Relaxed surfaces of ScCrO3 (R-3)

Miller indices refer to the conventional cell with roughly a = 5.1 Å, c = 13.9 Å. A slab's termination, or an adsorbate's site, needn't be the most stable one. Unless it was free, the lattice is the bulk crystal's, which may come from another functional.

A (01-12) slab with H2O added as an adsorbate (16 Cr, 2 H, 49 O and 16 Sc atoms), relaxed in r2SCAN with the first 24 atoms held:
83
Lattice="10.3036 0 0 0 11.0239 0 0 0 21.0125" pbc="T T F"
O 3.448 0.154 6.344
O 8.599 0.154 6.343
O 4.357 2.841 6.291
O 9.507 2.839 6.292
O 3.446 5.668 6.344
O 8.598 5.667 6.345
O 4.357 8.352 6.291
O 9.508 8.352 6.291
Sc 2.686 3.776 6.587
Sc 7.837 3.776 6.587
Sc 2.686 9.289 6.587
Sc 7.837 9.288 6.585
Cr 5.045 1.115 6.802
Cr 10.196 1.114 6.801
Cr 5.044 6.626 6.801
Cr 10.196 6.626 6.801
O 1.538 2.174 7.32
O 6.691 2.174 7.322
O 1.024 5.06 7.273
O 6.176 5.06 7.274
O 1.539 7.686 7.32
O 6.69 7.686 7.321
O 1.026 10.571 7.272
O 6.176 10.573 7.273
Cr 2.556 0.588 8.04
Cr 7.725 0.599 8.049
Cr 2.561 6.107 8.046
Cr 7.714 6.106 8.048
Sc 0.019 3.514 8.138
Sc 5.183 3.53 8.139
Sc 0.023 9.042 8.131
Sc 5.171 9.04 8.125
O 4.305 1.47 8.497
O 9.485 1.45 8.532
O 4.315 6.972 8.512
O 9.462 6.972 8.511
O 3.297 9.776 8.549
O 3.299 4.266 8.555
O 8.437 4.263 8.56
O 8.435 9.776 8.555
O 1.89 0.535 9.906
O 6.966 0.563 9.947
O 5.986 3.294 10.048
O 0.83 3.357 10.004
O 1.846 6.065 9.954
O 6.988 6.055 9.956
O 0.815 8.875 9.996
O 5.965 8.876 10.005
Sc 5.03 1.285 10.333
Sc 0.111 1.274 10.405
Sc 5.116 6.834 10.38
Sc 10.264 6.805 10.376
Cr 2.575 4.217 10.461
Cr 7.732 4.22 10.473
Cr 7.714 9.726 10.452
Cr 2.566 9.779 10.468
O 3.611 2.639 11.167
O 8.755 2.651 11.206
O 4.123 5.271 11.218
O 9.261 5.271 11.244
O 3.6 8.164 11.208
O 8.737 8.158 11.181
O 4.114 10.786 11.236
O 9.258 10.799 11.221
Cr 0.108 3.698 11.723
Cr 5.203 3.744 11.711
Cr 0.084 9.224 11.702
Cr 5.24 9.228 11.727
Sc 7.671 1.021 11.827
Sc 2.445 6.57 11.919
Sc 7.603 6.552 11.926
O 1.655 10.208 12.149
Sc 2.555 1.047 12.245
O 0.807 1.989 12.236
O 1.704 4.671 12.163
O 6.823 4.659 12.168
O 0.773 7.497 12.214
O 5.942 7.499 12.224
O 6.843 10.198 12.157
O 5.897 1.958 12.376
H 5.212 1.613 13.034
O 3.806 1.251 13.795
H 3.725 1.419 14.733

A (01-12) slab with H2O added as an adsorbate (16 Cr, 2 H, 49 O and 16 Sc atoms), relaxed in r2SCAN with the first 24 atoms held:
83
Lattice="10.3036 0 0 0 11.0239 0 0 0 21.0125" pbc="T T F"
O 3.448 0.154 6.344
O 8.599 0.154 6.343
O 4.357 2.841 6.291
O 9.507 2.839 6.292
O 3.446 5.668 6.344
O 8.598 5.667 6.345
O 4.357 8.352 6.291
O 9.508 8.352 6.291
Sc 2.686 3.776 6.587
Sc 7.837 3.776 6.587
Sc 2.686 9.289 6.587
Sc 7.837 9.288 6.585
Cr 5.045 1.115 6.802
Cr 10.196 1.114 6.801
Cr 5.044 6.626 6.801
Cr 10.196 6.626 6.801
O 1.538 2.174 7.32
O 6.691 2.174 7.322
O 1.024 5.06 7.273
O 6.176 5.06 7.274
O 1.539 7.686 7.32
O 6.69 7.686 7.321
O 1.026 10.571 7.272
O 6.176 10.573 7.273
Cr 2.569 0.597 8.048
Cr 7.711 0.59 8.049
Cr 2.563 6.106 8.046
Cr 7.715 6.106 8.046
Sc 0.027 3.526 8.133
Sc 5.173 3.52 8.135
Sc 0.021 9.039 8.128
Sc 5.175 9.04 8.131
O 4.324 1.455 8.523
O 9.462 1.463 8.503
O 4.312 6.972 8.512
O 9.466 6.972 8.512
O 3.29 4.265 8.555
O 8.448 4.266 8.554
O 3.289 9.779 8.557
O 8.444 9.775 8.551
O 7.03 0.543 9.947
O 1.832 0.555 9.95
O 0.838 3.324 10.015
O 5.984 3.354 9.999
O 1.847 6.056 9.955
O 7.002 6.062 9.954
O 0.833 8.863 9.995
O 5.973 8.874 9.998
Sc 5.193 1.277 10.39
Sc 10.227 1.287 10.355
Sc 5.12 6.805 10.377
Sc 10.271 6.809 10.376
Cr 2.584 4.219 10.465
Cr 7.732 4.215 10.46
Cr 2.575 9.732 10.462
Cr 7.726 9.757 10.463
O 3.607 2.645 11.192
O 8.76 2.636 11.17
O 4.118 5.268 11.237
O 9.277 5.263 11.227
O 3.599 8.157 11.19
O 8.758 8.153 11.193
O 4.112 10.79 11.234
O 9.274 10.768 11.213
Cr 0.086 3.712 11.706
Cr 5.257 3.699 11.712
Cr 0.098 9.213 11.703
Cr 5.246 9.219 11.708
Sc 2.471 1.046 11.869
Sc 2.457 6.548 11.92
Sc 7.607 6.554 11.916
Sc 7.655 1.041 12.092
O 5.948 1.979 12.226
O 1.691 4.655 12.166
O 6.853 4.663 12.162
O 0.79 7.488 12.221
O 5.938 7.493 12.217
O 1.69 10.187 12.166
O 6.836 10.188 12.169
O 0.748 1.953 12.295
H 9.978 1.531 13.225
O 9.084 1.328 13.736
H 9.274 0.701 14.436

A (01-12) slab with NH3 added as an adsorbate (16 Cr, 3 H, 1 N, 48 O and 16 Sc atoms), relaxed in r2SCAN with the first 24 atoms held:
84
Lattice="10.3036 0 0 0 11.0239 0 0 0 21.0125" pbc="T T F"
O 3.448 0.154 6.344
O 8.599 0.154 6.343
O 4.357 2.841 6.291
O 9.507 2.839 6.292
O 3.446 5.668 6.344
O 8.598 5.667 6.345
O 4.357 8.352 6.291
O 9.508 8.352 6.291
Sc 2.686 3.776 6.587
Sc 7.837 3.776 6.587
Sc 2.686 9.289 6.587
Sc 7.837 9.288 6.585
Cr 5.045 1.115 6.802
Cr 10.196 1.114 6.801
Cr 5.044 6.626 6.801
Cr 10.196 6.626 6.801
O 1.538 2.174 7.32
O 6.691 2.174 7.322
O 1.024 5.06 7.273
O 6.176 5.06 7.274
O 1.539 7.686 7.32
O 6.69 7.686 7.321
O 1.026 10.571 7.272
O 6.176 10.573 7.273
Cr 2.563 0.59 8.045
Cr 7.713 0.591 8.043
Cr 2.562 6.107 8.047
Cr 7.717 6.107 8.044
Sc 0.023 3.528 8.13
Sc 5.176 3.527 8.13
Sc 5.174 9.038 8.134
Sc 0.03 9.037 8.151
O 4.309 1.462 8.508
O 9.463 1.46 8.51
O 4.314 6.972 8.514
O 9.468 6.97 8.514
O 3.293 4.266 8.555
O 8.443 4.264 8.551
O 3.292 9.776 8.557
O 8.437 9.776 8.553
O 6.978 0.538 9.949
O 6.991 6.054 9.949
O 1.862 0.546 9.961
O 0.839 3.348 9.995
O 5.985 3.345 9.996
O 1.857 6.06 9.96
O 0.825 8.865 10.01
O 5.981 8.863 10.006
Sc 5.092 1.286 10.374
Sc 10.287 1.284 10.366
Sc 5.11 6.806 10.381
Sc 10.285 6.837 10.383
Cr 2.583 4.22 10.463
Cr 7.735 4.217 10.453
Cr 2.565 9.721 10.477
Cr 7.738 9.724 10.457
O 3.602 2.638 11.188
O 8.762 2.645 11.173
O 4.124 5.263 11.239
O 9.278 5.268 11.221
O 8.743 8.143 11.18
O 3.613 8.151 11.207
O 9.263 10.789 11.188
O 4.123 10.771 11.252
Cr 0.103 3.701 11.7
Cr 5.254 3.694 11.705
Cr 5.263 9.21 11.721
Cr 0.065 9.219 11.804
Sc 2.456 1.032 11.927
Sc 7.604 1.06 11.863
Sc 2.457 6.544 11.926
Sc 7.611 6.534 11.892
O 0.778 1.967 12.229
O 5.929 1.965 12.218
O 1.703 4.648 12.17
O 6.856 4.644 12.163
O 0.79 7.465 12.245
O 5.95 7.485 12.233
O 1.706 10.175 12.186
O 6.89 10.156 12.201
H 8.473 9.6 13.495
N 9.476 9.502 13.687
H 9.827 10.346 14.127
H 9.643 8.725 14.315

A (01-12) slab with NH3 added as an adsorbate (16 Cr, 3 H, 1 N, 48 O and 16 Sc atoms), relaxed in r2SCAN with the first 24 atoms held:
84
Lattice="10.3036 0 0 0 11.0239 0 0 0 21.0125" pbc="T T F"
O 3.448 0.154 6.344
O 8.599 0.154 6.343
O 4.357 2.841 6.291
O 9.507 2.839 6.292
O 3.446 5.668 6.344
O 8.598 5.667 6.345
O 4.357 8.352 6.291
O 9.508 8.352 6.291
Sc 2.686 3.776 6.587
Sc 7.837 3.776 6.587
Sc 2.686 9.289 6.587
Sc 7.837 9.288 6.585
Cr 5.045 1.115 6.802
Cr 10.196 1.114 6.801
Cr 5.044 6.626 6.801
Cr 10.196 6.626 6.801
O 1.538 2.174 7.32
O 6.691 2.174 7.322
O 1.024 5.06 7.273
O 6.176 5.06 7.274
O 1.539 7.686 7.32
O 6.69 7.686 7.321
O 1.026 10.571 7.272
O 6.176 10.573 7.273
Cr 7.718 0.596 8.047
Cr 2.563 6.106 8.045
Cr 7.714 6.107 8.045
Cr 2.562 0.592 8.05
Sc 0.023 3.52 8.133
Sc 5.176 3.524 8.132
Sc 0.023 9.041 8.129
Sc 5.173 9.04 8.128
O 4.314 1.462 8.51
O 9.473 1.456 8.519
O 4.313 6.971 8.512
O 9.463 6.974 8.511
O 3.294 4.266 8.556
O 8.445 4.267 8.555
O 3.294 9.776 8.555
O 8.44 9.778 8.555
O 1.87 0.541 9.946
O 6.985 0.552 9.949
O 5.991 3.339 10.002
O 0.838 3.351 9.999
O 1.849 6.059 9.955
O 7 6.061 9.954
O 0.827 8.867 9.996
O 5.982 8.864 9.997
Sc 0.026 1.279 10.381
Sc 5.084 1.289 10.378
Sc 5.119 6.808 10.376
Sc 10.271 6.806 10.372
Cr 2.584 4.214 10.465
Cr 7.737 4.222 10.461
Cr 7.726 9.735 10.46
Cr 2.576 9.753 10.465
O 3.607 2.642 11.187
O 8.762 2.648 11.181
O 4.124 5.267 11.234
O 9.273 5.27 11.234
O 3.606 8.154 11.195
O 8.75 8.156 11.184
O 4.118 10.774 11.245
O 9.268 10.785 11.226
Cr 0.103 3.7 11.707
Cr 5.253 3.71 11.699
Cr 0.091 9.215 11.702
Cr 5.253 9.213 11.705
Sc 7.621 1.051 11.876
Sc 2.453 6.555 11.909
Sc 7.611 6.552 11.915
Sc 2.479 1.037 12.063
O 0.782 1.979 12.232
O 1.705 4.657 12.173
O 6.85 4.661 12.167
O 0.782 7.489 12.219
O 5.942 7.489 12.224
O 1.679 10.178 12.168
O 6.845 10.185 12.167
O 5.932 1.975 12.256
H 4.664 1.457 13.56
N 3.741 1.265 13.988
H 3.825 0.451 14.585
H 3.497 2.051 14.58

A (01-12) slab (16 Cr, 48 O and 16 Sc atoms), relaxed in r2SCAN with the first 24 atoms held:
80
Lattice="10.3036 0 0 0 11.0239 0 0 0 21.0125" pbc="T T F"
O 3.448 0.154 6.344
O 8.599 0.154 6.343
O 4.357 2.841 6.291
O 9.507 2.839 6.292
O 3.446 5.668 6.344
O 8.598 5.667 6.345
O 4.357 8.352 6.291
O 9.508 8.352 6.291
Sc 2.686 3.776 6.587
Sc 7.837 3.776 6.587
Sc 2.686 9.289 6.587
Sc 7.837 9.288 6.585
Cr 5.045 1.115 6.802
Cr 10.196 1.114 6.801
Cr 5.044 6.626 6.801
Cr 10.196 6.626 6.801
O 1.538 2.174 7.32
O 6.691 2.174 7.322
O 1.024 5.06 7.273
O 6.176 5.06 7.274
O 1.539 7.686 7.32
O 6.69 7.686 7.321
O 1.026 10.571 7.272
O 6.176 10.573 7.273
Cr 2.565 0.594 8.046
Cr 7.715 0.593 8.046
Cr 2.564 6.106 8.046
Cr 7.715 6.106 8.046
Sc 0.023 3.525 8.13
Sc 5.175 3.526 8.132
Sc 0.023 9.037 8.131
Sc 5.175 9.037 8.132
O 4.314 1.46 8.512
O 9.467 1.459 8.512
O 4.314 6.971 8.513
O 9.466 6.971 8.513
O 3.292 4.266 8.554
O 8.444 4.265 8.554
O 3.293 9.778 8.555
O 8.443 9.777 8.552
O 1.854 0.547 9.956
O 7.005 0.548 9.958
O 0.83 3.353 9.997
O 5.982 3.354 9.997
O 1.854 6.061 9.956
O 7.005 6.061 9.957
O 0.833 8.863 9.996
O 5.98 8.865 9.998
Sc 5.12 1.287 10.379
Sc 10.275 1.286 10.377
Sc 5.12 6.801 10.379
Sc 10.273 6.8 10.379
Cr 2.58 4.219 10.463
Cr 7.733 4.218 10.463
Cr 2.582 9.73 10.465
Cr 7.733 9.73 10.462
O 3.605 2.637 11.188
O 8.757 2.637 11.188
O 4.119 5.265 11.238
O 9.272 5.264 11.237
O 8.759 8.15 11.185
O 3.606 8.151 11.191
O 4.121 10.776 11.239
O 9.273 10.773 11.229
Cr 0.1 3.698 11.709
Cr 5.253 3.698 11.709
Cr 0.103 9.209 11.709
Cr 5.255 9.21 11.712
Sc 2.458 1.036 11.925
Sc 7.611 1.035 11.921
Sc 2.458 6.549 11.924
Sc 7.612 6.549 11.923
O 0.788 1.972 12.22
O 5.94 1.972 12.219
O 1.697 4.658 12.166
O 6.85 4.657 12.166
O 0.786 7.484 12.223
O 5.941 7.484 12.221
O 1.699 10.168 12.167
O 6.854 10.167 12.167
